Relaxed surfaces of AgZr7Ga2 (P4/mmm)

Miller indices refer to the conventional cell with roughly a = 4.3 Å, c = 21.6 Å. A slab's termination, or an adsorbate's site, needn't be the most stable one. Unless it was free, the lattice is the bulk crystal's, which may come from another functional.

A (001) slab (2 Ag, 4 Ga and 14 Zr atoms), relaxed in r2SCAN with the first 12 atoms held:
20
Lattice="4.3317 0 0 0 4.3317 0 0 0 34.5371" pbc="T T F"
Ga 0 0 11.754
Zr 2.166 2.166 11.797
Zr 2.166 0 13.996
Zr 0 2.166 13.996
Ga 0 0 16.161
Zr 2.166 2.166 16.163
Zr 2.166 0 18.346
Zr 0 2.166 18.346
Ga 0 0 20.531
Zr 2.166 2.166 20.528
Zr 2.166 0 22.695
Zr 0 2.166 22.695
Ag 2.166 2.166 7.548
Ag 0 0 7.561
Zr 2.166 0 9.659
Zr 0 2.166 9.659
Ga 0 0 24.934
Zr 2.166 2.166 24.902
Zr 2.166 0 27.001
Zr 0 2.166 27.001

A (115) slab (10 Ag, 20 Ga and 70 Zr atoms), relaxed in r2SCAN:
100
Lattice="6.1259 0 0 3.063 26.5528 0 0 0 25.1056" pbc="T T F"
Zr 1.546 0.95 7.6
Zr 4.58 0.95 7.6
Zr 3.063 3.469 7.589
Ga 6.126 3.49 7.551
Zr 1.475 6.199 7.593
Zr 4.651 6.199 7.593
Zr 6.126 8.804 7.577
Ga 3.063 8.864 7.579
Zr 1.58 11.542 7.58
Zr 4.546 11.542 7.58
Zr 3.063 14.14 7.604
Ga 6.126 14.191 7.59
Zr 4.648 16.867 7.617
Zr 7.604 16.867 7.617
Zr 6.126 19.487 7.579
Zr 4.566 22.175 7.627
Zr 7.686 22.175 7.627
Ag 3.063 24.814 7.592
Ag 6.126 24.816 7.63
Ga 3.063 19.595 7.663
Ga 3.063 1.737 10.008
Zr 3.063 7.064 10.044
Ga 6.126 7.081 10.006
Ga 3.063 12.409 10.008
Zr 6.126 12.382 10.048
Zr 6.126 1.732 10.081
Zr 1.553 4.43 10.056
Zr 4.573 4.43 10.056
Zr 1.512 9.759 10.055
Zr 4.614 9.759 10.055
Zr 4.573 15.081 10.065
Zr 7.679 15.081 10.065
Zr 3.063 17.718 10.108
Ga 6.126 17.774 10.061
Zr 4.609 20.372 10.073
Zr 7.643 20.372 10.073
Ag 3.063 23.008 10.054
Ag 6.126 22.992 10.055
Zr 4.595 25.686 10.051
Zr 7.657 25.686 10.051
Zr 6.126 5.313 12.549
Zr 4.594 13.291 12.541
Zr 7.658 13.291 12.541
Zr 4.599 23.897 12.52
Zr 7.653 23.897 12.52
Ga 3.063 26.501 12.517
Zr 6.126 26.544 12.528
Zr 1.531 2.662 12.565
Zr 4.595 2.662 12.565
Ga 3.063 5.317 12.551
Zr 1.531 7.976 12.553
Zr 4.594 7.976 12.553
Zr 3.063 10.64 12.557
Ga 6.126 10.636 12.555
Ga 3.063 16.005 12.588
Zr 6.126 15.961 12.578
Zr 4.599 18.609 12.586
Zr 7.653 18.609 12.586
Ag 3.063 21.253 12.553
Ag 6.126 21.253 12.553
Zr 1.51 0.872 15.04
Zr 4.616 0.872 15.04
Zr 1.51 11.523 15.049
Zr 4.616 11.523 15.049
Zr 3.063 14.221 15.025
Zr 4.609 22.133 15.033
Zr 7.643 22.133 15.033
Ga 6.126 24.732 15.044
Zr 3.063 24.788 14.998
Ga 6.126 3.544 15.098
Zr 3.063 3.571 15.058
Zr 1.551 6.194 15.05
Zr 4.575 6.194 15.05
Ga 3.063 8.872 15.099
Zr 6.126 8.889 15.061
Ga 6.126 14.215 15.098
Zr 4.595 16.82 15.054
Zr 7.657 16.82 15.054
Ag 3.063 19.498 15.052
Ag 6.126 19.514 15.051
Ga 3.063 22.91 17.443
Ga 3.063 1.762 17.516
Zr 6.126 1.813 17.502
Zr 1.483 4.411 17.526
Zr 4.643 4.411 17.526
Zr 3.063 7.149 17.529
Ga 6.126 7.089 17.527
Zr 1.588 9.754 17.512
Zr 4.538 9.754 17.512
Zr 6.126 12.484 17.517
Zr 4.608 15.003 17.506
Zr 7.643 15.003 17.506
Ag 3.063 17.692 17.513
Ag 6.126 17.689 17.475
Zr 4.566 20.331 17.478
Zr 7.686 20.331 17.478
Zr 6.126 23.018 17.527
Zr 4.648 25.638 17.488
Zr 7.604 25.638 17.488
Ga 3.063 12.463 17.554

A (100) slab (6 Ag, 12 Ga and 42 Zr atoms), relaxed in r2SCAN with the first 20 atoms held:
60
Lattice="4.3317 0 0 0 21.6911 0 0 0 25.8292" pbc="T T F"
Ag 2.166 0 11.832
Zr 0 2.154 11.832
Zr 2.166 4.297 11.832
Zr 0 6.496 11.832
Zr 2.166 8.663 11.832
Zr 0 10.846 11.832
Zr 2.166 13.028 11.832
Zr 0 15.195 11.832
Zr 2.166 17.394 11.832
Zr 0 19.537 11.832
Ag 0 0 13.998
Zr 2.166 2.154 13.998
Ga 0 4.254 13.998
Zr 2.166 6.496 13.998
Ga 0 8.661 13.998
Zr 2.166 10.846 13.998
Ga 0 13.031 13.998
Zr 2.166 15.195 13.998
Ga 0 17.437 13.998
Zr 2.166 19.537 13.998
Zr 0 2.176 7.528
Zr 2.166 8.669 7.537
Zr 2.166 13.022 7.537
Zr 0 19.515 7.528
Zr 2.166 4.36 7.577
Zr 0 6.498 7.566
Zr 0 10.846 7.553
Zr 0 15.193 7.566
Zr 2.166 17.331 7.577
Ag 2.166 0 7.656
Ag 0 0 9.642
Ga 0 4.276 9.617
Zr 2.166 6.503 9.639
Ga 0 8.668 9.604
Zr 2.166 10.846 9.629
Ga 0 13.023 9.604
Zr 2.166 15.188 9.639
Ga 0 17.415 9.617
Zr 2.166 2.194 9.653
Zr 2.166 19.497 9.653
Zr 0 2.158 16.189
Zr 2.166 4.341 16.173
Zr 0 6.527 16.208
Zr 2.166 8.682 16.201
Zr 0 10.846 16.219
Zr 2.166 13.009 16.201
Zr 0 15.164 16.208
Zr 2.166 17.35 16.173
Zr 0 19.533 16.189
Ag 2.166 0 16.29
Ag 0 0 18.21
Ga 0 4.314 18.202
Ga 0 8.664 18.22
Ga 0 13.027 18.22
Ga 0 17.377 18.202
Zr 2.166 2.379 18.37
Zr 2.166 6.532 18.374
Zr 2.166 10.846 18.394
Zr 2.166 15.159 18.374
Zr 2.166 19.312 18.37

A (201) slab (10 Ag, 20 Ga and 70 Zr atoms), relaxed in r2SCAN with the first 38 atoms held:
100
Lattice="4.3317 0 0 0 43.5979 0 0 0 25.7757" pbc="T T F"
Ga 0 12.536 10.95
Zr 2.166 34.332 10.95
Zr 2.166 14.689 11.165
Zr 0 36.488 11.165
Ga 0 16.92 11.388
Zr 2.166 38.677 11.383
Zr 2.166 19.01 11.596
Zr 0 40.809 11.596
Ag 0 21.153 11.81
Ag 2.166 42.952 11.81
Zr 0 1.498 12.024
Zr 2.166 23.297 12.024
Zr 2.166 3.63 12.237
Ga 0 25.387 12.233
Zr 0 5.818 12.456
Zr 2.166 27.617 12.456
Zr 2.166 7.975 12.671
Ga 0 29.771 12.671
Zr 0 10.146 12.888
Zr 2.166 31.945 12.888
Zr 2.166 12.318 13.105
Ga 0 34.119 13.105
Zr 0 14.474 13.32
Zr 2.166 36.273 13.32
Zr 2.166 16.663 13.538
Ga 0 38.504 13.543
Zr 0 18.795 13.751
Zr 2.166 40.594 13.751
Ag 2.166 20.938 13.965
Ag 0 42.737 13.965
Zr 2.166 1.283 14.179
Zr 0 23.082 14.179
Ga 0 3.372 14.388
Zr 2.166 25.214 14.392
Zr 2.166 5.603 14.611
Zr 0 27.402 14.611
Ga 0 7.757 14.826
Zr 2.166 29.558 14.826
Ag 2.166 43.428 7.743
Zr 0 1.921 7.808
Zr 2.166 24.044 7.845
Zr 2.166 4.086 8.049
Ga 0 25.888 8.113
Zr 2.166 28.077 8.134
Zr 0 6.224 8.226
Zr 2.166 8.41 8.415
Ga 0 30.215 8.516
Zr 2.166 32.41 8.549
Zr 0 10.584 8.659
Zr 2.166 12.749 8.87
Ga 0 34.551 8.948
Zr 2.166 36.688 8.984
Zr 0 14.92 9.112
Zr 2.166 17.063 9.331
Zr 2.166 40.82 9.316
Ga 0 38.856 9.375
Zr 0 19.263 9.499
Ag 2.166 21.408 9.603
Ag 0 43.065 9.623
Zr 2.166 1.741 9.908
Zr 0 23.521 9.882
Ga 0 3.827 10.064
Zr 2.166 25.733 10.154
Zr 2.166 6.047 10.293
Zr 0 27.891 10.289
Ga 0 8.198 10.465
Zr 2.166 30.017 10.512
Zr 2.166 10.361 10.716
Zr 0 32.172 10.717
Zr 2.166 9.931 15.059
Zr 0 31.72 15.058
Ga 0 12.09 15.31
Zr 2.166 33.873 15.265
Zr 2.166 14.236 15.473
Zr 0 36.006 15.472
Zr 2.166 38.18 15.649
Ga 0 16.465 15.697
Zr 2.166 18.589 15.882
Zr 0 40.327 15.895
Ag 0 20.765 16.094
Ag 2.166 42.535 16.236
Zr 0 1.022 16.289
Zr 2.166 23.028 16.392
Ga 0 25.009 16.403
Zr 2.166 3.232 16.454
Zr 0 5.374 16.663
Zr 2.166 27.197 16.781
Ga 0 29.343 16.826
Zr 2.166 7.546 16.904
Zr 0 9.711 17.116
Zr 2.166 31.485 17.232
Ga 0 33.678 17.263
Zr 2.166 11.885 17.36
Zr 0 14.08 17.535
Zr 2.166 16.226 17.706
Zr 2.166 35.802 17.652
Ga 0 37.956 17.695
Zr 0 18.352 17.901
Zr 2.166 39.834 18.048
Ag 0 42.019 18.146
